Relaxed crystal structures

CsCo3S4 (Ima2), relaxed in r2SCAN:
{"group": "Ima2", "cell": {"a": 14.872, "b": 5.335, "c": 10.581}, "sites": [["Cs", "4b", 0.25, 0.7273, 0.121], ["Co", "4a", 0, 0, -0.0034], ["Co", "4a", 0, 0, 0.259], ["Co", "4a", 0, 0, 0.7422], ["S", "8c", 0.9148, 0.2658, 0.372], ["S", "8c", 0.9167, 0.7305, 0.6276]]}

Li3Co4S8 (P-3m1), relaxed in r2SCAN:
{"group": "P-3m1", "cell": {"a": 6.747, "c": 5.617}, "sites": [["Li", "3f", 0.5, 0, 0.5], ["Co", "1a", 0, 0, 0], ["Co", "3e", 0.5, 0, 0], ["S", "6i", 0.1658, 0.8342, 0.2067], ["S", "2d", "1/3", "2/3", 0.7954]]}

Na3Co4S8 (P-3m1), no spin, relaxed in r2SCAN:
{"group": "P-3m1", "cell": {"a": 6.705, "c": 6.533}, "sites": [["Na", "3f", 0.5, 0, 0.5], ["Co", "1a", 0, 0, 0], ["Co", "3e", 0.5, 0, 0], ["S", "6i", 0.1664, 0.8336, 0.1821], ["S", "2d", "1/3", "2/3", 0.8191]]}

Na4Co5S10 (C2/m), relaxed in r2SCAN:
{"group": "C2/m", "cell": {"a": 5.84, "b": 16.858, "c": 6.49, "beta": 89.87}, "sites": [["Na", "4h", 0, 0.1928, 0.5], ["Na", "4h", 0, 0.4048, 0.5], ["Co", "2a", 0, 0, 0], ["Co", "4g", 0, 0.1993, 0], ["Co", "4g", 0, 0.4006, 0], ["S", "4i", 0.333, 0, 0.1797], ["S", "8j", 0.3326, 0.2001, 0.1834], ["S", "8j", 0.3334, 0.4005, 0.1803]]}

Na3Co4S8 (P-3m1), relaxed in PBE:
{"group": "P-3m1", "cell": {"a": 6.819, "c": 6.465}, "sites": [["Na", "3f", 0.5, 0, 0.5], ["Co", "1a", 0, 0, 0], ["Co", "3e", 0.5, 0, 0], ["S", "6i", 0.1662, 0.8338, 0.1771], ["S", "2d", "1/3", "2/3", 0.8239]]}

Na2Co3S6 (P-31m), relaxed in PBE:
{"group": "P-31m", "cell": {"a": 5.858, "c": 6.544}, "sites": [["Na", "2d", "1/3", "2/3", 0.5], ["Co", "1a", 0, 0, 0], ["Co", "2c", "1/3", "2/3", 0], ["S", "6k", 0.3318, 0, 0.177]]}

Na2Co3S6 (P-31m), relaxed in r2SCAN:
{"group": "P-31m", "cell": {"a": 5.76, "c": 6.609}, "sites": [["Na", "2d", "1/3", "2/3", 0.5], ["Co", "1a", 0, 0, 0], ["Co", "2c", "1/3", "2/3", 0], ["S", "6k", 0.332, 0, 0.1815]]}
